Relaxed structures: R-3m MgB9N(10-11) on I4/mmm Bi2O2Se(112)

2 cells of MgB9N(10-11) on 2 of Bi2O2Se(112), with [1-210] along [1-10]; the film is strained by +0.3% and −2.0% in the plane and +0.5% along its normal. The learned potential PET-MAD placed the film on the substrate, for up to three pairs of terminations. DFT then relaxed up to 6 Å on each side of the interface, with the rest of the substrate held and the rest of the film rigid, and the same atoms of each slab alone.

The interface (144 B, 36 Bi, 16 Mg, 16 N, 36 O and 18 Se atoms), relaxed in r2SCAN+rVV10:
266
Lattice="5.4935 0 0 0 13.4016 0 0 0 53.76" pbc="T T F"
Bi 2.745 0.804 7.178
Bi 2.745 7.505 7.178
Se 5.486 2.231 7.539
O 1.435 5.794 7.516
O 4.054 5.794 7.515
Se 5.486 8.931 7.539
O 1.435 12.495 7.516
O 4.054 12.495 7.515
Bi 2.744 4.15 8.15
Bi 2.744 10.851 8.15
Bi 5.492 6.309 9.101
Bi 5.492 13.009 9.101
Se 2.746 1.183 9.903
O 1.396 4.517 9.921
O 4.093 4.517 9.918
Se 2.746 7.884 9.903
O 1.396 11.218 9.921
O 4.093 11.218 9.918
Bi 0.001 2.854 10.604
Bi 0.001 9.555 10.604
Bi 2.747 5.119 11.7
Bi 2.747 11.819 11.7
Se 0 0.055 12.435
O 1.373 3.405 12.435
O 4.12 3.405 12.435
Se 0 6.756 12.435
O 1.373 10.106 12.435
O 4.12 10.106 12.435
Bi 2.747 1.692 13.171
Bi 2.747 8.393 13.171
Bi 0 3.993 14.205
Bi 0 10.693 14.205
O 1.373 2.279 14.941
O 4.12 2.279 14.941
Se 2.747 5.63 14.941
O 1.373 8.98 14.941
O 4.12 8.98 14.941
Se 2.747 12.33 14.941
Bi 0 0.566 15.677
Bi 0 7.267 15.677
Bi 2.747 2.867 16.71
Bi 2.747 9.568 16.71
O 1.373 1.153 17.446
O 4.12 1.153 17.446
Se 0 4.504 17.446
O 1.373 7.854 17.446
O 4.12 7.854 17.446
Se 0 11.204 17.446
Bi 2.747 6.141 18.182
Bi 2.747 12.842 18.182
Bi 0 1.741 19.216
Bi 0 8.441 19.216
O 1.373 0.027 19.951
O 4.12 0.027 19.951
Se 2.747 3.378 19.951
O 1.373 6.728 19.951
O 4.12 6.728 19.951
Se 2.747 10.079 19.951
Bi 0 5.015 20.687
Bi 0 11.716 20.687
Bi 2.747 0.615 21.721
Bi 2.747 7.316 21.721
Se 0 2.252 22.457
O 1.373 5.602 22.457
O 4.12 5.602 22.457
Se 0 8.953 22.457
O 1.373 12.303 22.457
O 4.12 12.303 22.457
Bi 2.676 3.893 23.242
Bi 2.815 10.593 23.242
Bi 5.427 6.169 24.199
Bi 0.065 12.869 24.2
Se 2.692 1.085 24.841
O 1.204 4.435 24.815
Se 2.798 7.785 24.84
O 4.286 11.136 24.815
O 3.992 4.453 25.1
O 1.497 11.153 25.098
Bi 5.427 2.813 25.488
Bi 0.06 9.515 25.491
Bi 2.619 4.99 27.106
Bi 2.866 11.692 27.109
O 1.225 3.318 27.186
O 4.256 10.018 27.186
Se 5.348 6.391 27.617
Se 0.133 13.09 27.615
Bi 2.297 1.613 27.899
Bi 3.183 8.313 27.899
O 3.884 3.286 28.038
O 1.596 9.987 28.037
B 4.125 3.306 29.467
B 0.528 5.67 29.488
B 1.354 10.007 29.466
B 4.951 12.371 29.488
B 2.269 5.65 29.702
B 3.209 12.351 29.703
B 3.919 0.308 29.915
N 1.441 2.248 29.909
B 1.56 7.009 29.914
N 4.037 8.949 29.908
B 5.071 4.539 30.333
B 0.408 11.24 30.333
B 0.143 2.819 30.398
B 3.245 4.506 30.407
B 5.336 9.519 30.397
B 2.233 11.207 30.407
Mg 1.341 0.261 30.498
B 4.147 1.826 30.49
B 2.678 2.826 30.516
Mg 4.136 6.962 30.499
B 1.332 8.527 30.489
B 2.8 9.528 30.515
B 0.124 3.833 31.929
B 4.163 4.857 31.883
B 5.354 10.533 31.93
B 1.314 11.558 31.883
B 3.271 2.146 32.033
B 5.035 2.153 31.996
B 2.691 3.832 31.977
B 2.208 8.848 32.033
B 0.443 8.853 31.996
B 2.787 10.533 31.977
Mg 1.395 6.332 32.226
Mg 4.084 13.033 32.227
N 1.399 4.306 32.618
N 4.079 11.006 32.618
B 4.121 6.283 32.761
B 1.355 12.984 32.761
B 0.519 1.103 32.867
B 2.25 1.096 32.884
B 4.15 3.411 32.924
B 3.229 7.798 32.885
B 4.96 7.803 32.866
B 1.328 10.112 32.924
B 1.365 4.322 34.142
B 4.112 11.023 34.142
B 3.236 6.667 34.199
B 4.986 6.664 34.199
B 0.489 13.367 34.199
B 2.24 13.364 34.199
B 1.368 1.43 34.338
B 4.114 8.131 34.338
N 4.113 3.441 34.451
N 1.366 10.142 34.451
Mg 4.111 1.435 34.967
B 2.248 5.608 35.05
Mg 1.364 8.136 34.967
B 4.995 12.309 35.05
B 2.824 3.921 35.105
B 5.402 3.917 35.107
B 0.481 5.606 35.05
B 0.077 10.621 35.105
B 2.655 10.618 35.107
B 3.228 12.307 35.05
B 1.368 2.867 35.169
B 4.115 9.568 35.169
B 1.363 5.942 36.539
B 4.11 12.643 36.539
B 2.823 4.89 36.604
B 5.399 4.888 36.605
B 0.076 11.591 36.604
B 2.653 11.589 36.605
Mg 1.369 0.674 36.746
B 0.483 3.199 36.661
B 2.249 3.201 36.661
Mg 4.116 7.375 36.746
B 3.23 9.9 36.661
B 4.996 9.902 36.661
N 4.111 5.368 37.258
N 1.364 12.069 37.258
B 4.11 0.678 37.367
B 1.363 7.379 37.367
B 3.24 2.145 37.51
B 4.986 2.142 37.51
B 0.494 8.846 37.51
B 2.239 8.842 37.51
B 1.365 4.487 37.567
B 4.112 11.188 37.567
B 3.236 1.04 38.837
B 4.986 1.036 38.838
B 4.112 5.396 38.781
B 0.489 7.74 38.837
B 2.24 7.737 38.838
B 1.365 12.097 38.781
B 4.114 2.504 38.976
B 1.368 9.204 38.976
N 1.366 4.515 39.09
N 4.113 11.215 39.09
Mg 1.364 2.509 39.606
Mg 4.111 9.21 39.606
B 0.077 4.994 39.744
B 2.655 4.991 39.745
B 3.228 6.68 39.689
B 4.995 6.682 39.688
B 2.824 11.695 39.744
B 5.402 11.691 39.745
B 0.481 13.381 39.689
B 2.248 13.383 39.688
B 4.115 3.941 39.807
B 1.368 10.642 39.807
B 1.363 0.315 41.177
B 0.076 5.964 41.242
B 2.653 5.962 41.244
B 4.11 7.016 41.177
B 2.823 12.665 41.242
B 5.399 12.663 41.244
B 3.23 4.273 41.299
B 4.996 4.275 41.299
B 0.483 10.974 41.299
B 2.249 10.975 41.299
Mg 4.116 1.748 41.385
Mg 1.369 8.449 41.385
N 1.364 6.442 41.896
N 4.111 13.143 41.896
B 1.363 1.752 42.006
B 4.11 8.453 42.006
B 0.494 3.219 42.148
B 2.239 3.215 42.148
B 3.24 9.92 42.148
B 4.986 9.916 42.148
B 4.112 5.56 42.205
B 1.365 12.261 42.205
B 1.365 6.459 43.421
B 4.112 13.159 43.421
B 0.494 2.088 43.454
B 2.235 2.087 43.454
B 3.241 8.789 43.454
B 4.982 8.788 43.454
B 1.366 3.56 43.612
B 4.113 10.261 43.612
N 4.113 5.591 43.711
N 1.366 12.292 43.711
Mg 4.112 3.546 44.155
Mg 1.366 10.247 44.155
B 3.23 1.041 44.291
B 4.993 1.043 44.292
B 0.484 7.742 44.291
B 2.246 7.744 44.292
B 1.368 4.997 44.431
B 2.824 6.046 44.359
B 5.403 6.044 44.36
B 4.114 11.698 44.431
B 0.077 12.746 44.359
B 2.656 12.744 44.36
B 4.111 1.363 45.829
B 1.364 8.064 45.829
B 0.126 0.365 45.883
B 2.601 0.362 45.882
B 2.269 5.339 45.95
B 2.873 7.066 45.883
B 5.347 7.063 45.882
B 5.016 12.04 45.95
B 0.463 5.335 45.952
B 3.209 12.036 45.952
Mg 1.368 2.871 46.169
Mg 4.115 9.572 46.169
N 1.364 0.889 46.372
N 4.111 7.59 46.372
B 4.106 2.867 46.517
B 1.359 9.568 46.517
B 3.316 4.22 46.558
B 4.91 4.215 46.561
B 1.363 6.598 46.621
B 0.57 10.921 46.558
B 2.163 10.916 46.561
B 4.11 13.299 46.621

The strained slab of R-3m MgB9N(10-11) alone (144 B, 16 Mg and 16 N atoms), relaxed in r2SCAN+rVV10:
176
Lattice="5.4935 0 0 0 13.4016 0 0 0 30.24" pbc="T T F"
B 4.11 3.295 6.729
B 0.536 5.693 6.737
B 2.19 5.693 6.737
B 1.363 9.996 6.729
B 3.283 12.394 6.737
B 4.936 12.393 6.737
B 4.11 0.319 6.751
N 1.363 2.316 6.843
B 1.363 7.02 6.751
N 4.11 9.016 6.843
Mg 1.363 0.334 6.9
Mg 4.11 7.035 6.901
B 3.162 4.534 7.309
B 5.057 4.534 7.308
B 0.416 11.234 7.309
B 2.31 11.235 7.308
B 4.11 1.817 7.444
B 0.147 2.799 7.426
B 2.579 2.798 7.427
B 1.363 8.518 7.444
B 2.894 9.499 7.426
B 5.325 9.499 7.427
B 4.11 4.881 8.843
B 1.363 11.582 8.843
B 0.081 3.853 8.924
B 2.645 3.853 8.925
B 2.827 10.554 8.924
B 5.392 10.554 8.925
B 3.218 2.157 8.972
B 5.002 2.158 8.972
B 0.471 8.858 8.972
B 2.256 8.858 8.972
Mg 1.364 6.367 9.125
Mg 4.11 13.068 9.125
N 1.363 4.319 9.574
N 4.109 11.019 9.574
B 4.109 6.321 9.676
B 1.362 13.022 9.676
B 0.5 1.11 9.817
B 2.227 1.108 9.817
B 3.247 7.81 9.817
B 4.974 7.809 9.817
B 4.11 3.427 9.864
B 1.363 10.128 9.864
B 1.362 4.339 11.09
B 3.233 6.684 11.146
B 4.984 6.681 11.147
B 4.109 11.04 11.09
B 0.487 13.384 11.146
B 2.237 13.381 11.147
B 1.365 1.447 11.285
B 4.112 8.148 11.285
N 4.11 3.458 11.399
N 1.363 10.159 11.399
Mg 4.108 1.452 11.915
Mg 1.361 8.153 11.915
B 0.478 5.623 11.998
B 2.245 5.625 11.997
B 3.225 12.324 11.998
B 4.992 12.326 11.997
B 1.365 2.884 12.117
B 2.821 3.938 12.053
B 5.399 3.934 12.054
B 4.112 9.585 12.117
B 0.075 10.638 12.053
B 2.652 10.635 12.054
B 1.36 5.959 13.487
B 4.107 12.66 13.487
B 0.48 3.216 13.608
B 2.247 3.218 13.608
B 2.82 4.907 13.551
B 5.397 4.905 13.553
B 3.227 9.917 13.608
B 4.993 9.919 13.608
B 0.073 11.608 13.551
B 2.65 11.606 13.553
Mg 1.366 0.691 13.694
Mg 4.113 7.392 13.694
N 4.108 5.385 14.205
N 1.361 12.086 14.205
B 4.107 0.695 14.315
B 1.36 7.396 14.315
B 3.237 2.162 14.457
B 4.983 2.159 14.457
B 1.363 4.504 14.514
B 0.491 8.863 14.457
B 2.236 8.859 14.457
B 4.109 11.204 14.514
B 4.109 5.413 15.728
B 1.362 12.113 15.728
B 3.233 1.056 15.784
B 4.984 1.053 15.785
B 0.487 7.757 15.784
B 2.237 7.754 15.785
B 4.112 2.521 15.923
B 1.365 9.221 15.923
N 1.363 4.532 16.037
N 4.11 11.232 16.037
Mg 1.361 2.526 16.553
B 3.225 6.697 16.636
B 4.992 6.699 16.635
Mg 4.108 9.227 16.553
B 0.478 13.398 16.636
B 2.245 13.4 16.635
B 0.075 5.011 16.691
B 2.652 5.008 16.692
B 2.821 11.712 16.691
B 5.399 11.708 16.692
B 4.112 3.958 16.755
B 1.365 10.659 16.755
B 1.36 0.332 18.125
B 4.107 7.032 18.125
B 3.227 4.29 18.246
B 4.993 4.291 18.246
B 0.073 5.981 18.189
B 2.65 5.979 18.191
B 0.48 10.99 18.246
B 2.247 10.992 18.246
B 2.82 12.682 18.189
B 5.397 12.68 18.191
Mg 4.113 1.765 18.332
Mg 1.366 8.466 18.332
N 1.361 6.459 18.843
N 4.108 13.16 18.843
B 1.36 1.769 18.953
B 4.107 8.47 18.953
B 0.491 3.236 19.095
B 2.236 3.232 19.096
B 3.237 9.937 19.095
B 4.983 9.933 19.096
B 4.109 5.577 19.153
B 1.363 12.278 19.153
B 0.492 2.105 20.402
B 2.232 2.104 20.401
B 1.363 6.476 20.368
B 3.238 8.806 20.402
B 4.979 8.805 20.401
B 4.109 13.176 20.368
B 1.363 3.577 20.56
B 4.11 10.278 20.56
N 4.11 5.608 20.658
N 1.364 12.309 20.658
Mg 4.11 3.563 21.102
Mg 1.363 10.264 21.102
B 3.228 1.058 21.238
B 4.99 1.06 21.239
B 0.481 7.759 21.238
B 2.243 7.761 21.239
B 2.821 6.063 21.307
B 5.4 6.061 21.308
B 0.074 12.763 21.307
B 2.653 12.761 21.308
B 1.365 5.014 21.378
B 4.112 11.715 21.378
B 0.123 0.382 22.831
B 2.598 0.379 22.829
B 4.108 1.38 22.776
B 2.87 7.083 22.831
B 5.345 7.08 22.829
B 1.361 8.081 22.776
B 0.46 5.352 22.899
B 2.266 5.356 22.897
B 3.207 12.053 22.899
B 5.013 12.057 22.897
Mg 1.365 2.888 23.116
Mg 4.112 9.588 23.116
N 1.361 0.906 23.319
N 4.108 7.607 23.319
B 4.103 2.884 23.464
B 3.314 4.237 23.505
B 4.907 4.232 23.508
B 1.357 9.585 23.464
B 0.567 10.938 23.505
B 2.16 10.933 23.508
B 1.36 6.615 23.568
B 4.107 13.316 23.568

The strained slab of R-3m MgB9N(10-11) alone (144 B, 16 Mg and 16 N atoms), relaxed in r2SCAN+rVV10:
176
Lattice="5.4935 0 0 0 13.4016 0 0 0 30.24" pbc="T T F"
B 4.12 4.628 6.576
B 1.373 11.329 6.576
B 0.581 0.646 6.773
B 2.174 0.636 6.763
Mg 1.375 2.988 6.818
B 0.015 5.54 6.756
B 2.727 5.528 6.764
B 3.328 7.347 6.773
B 4.92 7.337 6.763
Mg 4.122 9.689 6.818
B 2.762 12.241 6.756
B 5.474 12.229 6.764
N 1.371 5.098 7.193
N 4.118 11.799 7.193
B 4.118 3.127 7.291
B 1.371 9.827 7.291
B 3.279 1.628 7.459
B 4.962 1.631 7.462
B 0.533 8.329 7.459
B 2.215 8.332 7.462
B 4.116 6.088 7.669
B 1.37 12.789 7.669
B 3.245 2.79 8.786
B 4.99 2.792 8.787
B 1.37 5.099 8.773
B 0.498 9.491 8.786
B 2.243 9.493 8.787
B 4.117 11.8 8.773
B 4.118 1.304 8.963
B 1.371 8.005 8.963
N 4.117 6.02 9.163
N 1.371 12.721 9.163
Mg 1.372 1.36 9.546
Mg 4.119 8.061 9.546
B 0.482 3.83 9.664
B 2.258 3.829 9.663
B 3.229 10.531 9.664
B 5.005 10.53 9.663
B 2.826 5.521 9.759
B 5.409 5.522 9.759
B 1.371 6.555 9.798
B 0.079 12.222 9.759
B 2.662 12.223 9.759
B 4.118 13.256 9.798
B 1.369 3.46 11.166
B 2.829 4.512 11.23
B 5.405 4.513 11.232
B 4.116 10.161 11.166
B 0.082 11.212 11.23
B 2.659 11.214 11.232
B 0.489 6.203 11.287
B 2.255 6.201 11.287
B 3.236 12.903 11.287
B 5.002 12.902 11.287
Mg 4.122 2.027 11.373
Mg 1.375 8.727 11.373
N 4.117 4.034 11.884
N 1.37 10.734 11.884
B 1.369 2.023 11.994
B 4.116 8.723 11.994
B 0.499 0.556 12.136
B 2.245 0.559 12.137
B 3.246 7.256 12.136
B 4.991 7.26 12.137
B 1.371 4.915 12.194
B 4.118 11.616 12.194
B 4.118 4.006 13.407
B 1.371 10.707 13.407
B 0.495 1.661 13.463
B 2.246 1.664 13.464
B 3.242 8.362 13.463
B 4.992 8.365 13.464
B 1.374 0.197 13.602
B 4.12 6.898 13.602
N 1.372 4.887 13.716
N 4.119 11.588 13.716
Mg 4.117 0.192 14.232
Mg 1.37 6.893 14.232
B 3.234 2.722 14.315
B 5 2.72 14.314
B 0.487 9.422 14.315
B 2.254 9.421 14.314
B 0.083 4.407 14.37
B 2.661 4.411 14.371
B 4.121 5.461 14.434
B 2.83 11.108 14.37
B 5.407 11.112 14.371
B 1.374 12.162 14.434
B 4.116 2.386 15.804
B 1.369 9.087 15.804
B 0.082 3.438 15.869
B 2.659 3.439 15.87
B 3.236 5.129 15.926
B 5.002 5.127 15.925
B 2.829 10.139 15.869
B 5.405 10.14 15.87
B 0.489 11.83 15.926
B 2.255 11.828 15.925
Mg 1.375 0.953 16.011
Mg 4.122 7.654 16.011
N 1.37 2.96 16.523
N 4.117 9.661 16.523
B 4.116 0.949 16.632
B 1.369 7.65 16.632
B 4.118 3.841 16.832
B 0.5 6.183 16.774
B 2.245 6.186 16.775
B 1.371 10.542 16.832
B 3.246 12.883 16.774
B 4.991 12.887 16.775
B 1.371 2.932 18.045
B 4.118 9.633 18.045
B 3.242 0.588 18.102
B 4.992 0.591 18.102
B 0.495 7.288 18.102
B 2.246 7.291 18.102
B 1.374 5.824 18.24
B 4.12 12.525 18.24
N 4.119 3.813 18.354
N 1.372 10.514 18.354
Mg 4.117 5.819 18.87
Mg 1.37 12.52 18.87
B 0.487 1.648 18.953
B 2.254 1.646 18.952
B 2.83 3.333 19.008
B 5.407 3.337 19.009
B 3.234 8.349 18.953
B 5 8.347 18.952
B 0.083 10.034 19.008
B 2.661 10.038 19.009
B 1.374 4.387 19.072
B 4.121 11.088 19.072
B 1.371 1.3 20.436
B 4.117 8.001 20.436
B 2.83 2.349 20.468
B 5.405 2.35 20.469
B 0.083 9.05 20.468
B 2.659 9.051 20.469
B 0.488 4.044 20.571
B 2.256 4.043 20.571
B 3.235 10.744 20.571
B 5.003 10.743 20.571
Mg 1.376 6.542 20.711
Mg 4.123 13.243 20.711
N 4.117 1.866 21.06
N 1.37 8.567 21.06
B 4.118 6.563 21.276
B 1.371 13.264 21.276
B 3.258 5.081 21.431
B 4.982 5.082 21.432
B 0.511 11.782 21.431
B 2.236 11.782 21.432
B 1.37 2.758 21.459
B 4.117 9.458 21.459
B 4.117 1.802 22.563
B 1.37 8.503 22.563
B 3.271 6.216 22.774
B 4.968 6.212 22.772
B 0.524 12.917 22.774
B 2.221 12.913 22.772
B 4.119 4.753 22.941
B 1.373 11.454 22.941
N 1.369 2.687 22.998
N 4.116 9.388 22.998
Mg 1.377 4.809 23.357
Mg 4.124 11.51 23.357
B 4.941 0.548 23.463
B 3.286 0.552 23.467
B 0.023 2.229 23.493
B 2.72 2.228 23.504
B 2.194 7.248 23.463
B 0.539 7.253 23.467
B 2.77 8.93 23.493
B 5.467 8.929 23.504
B 4.113 3.241 23.571
B 1.366 9.942 23.571
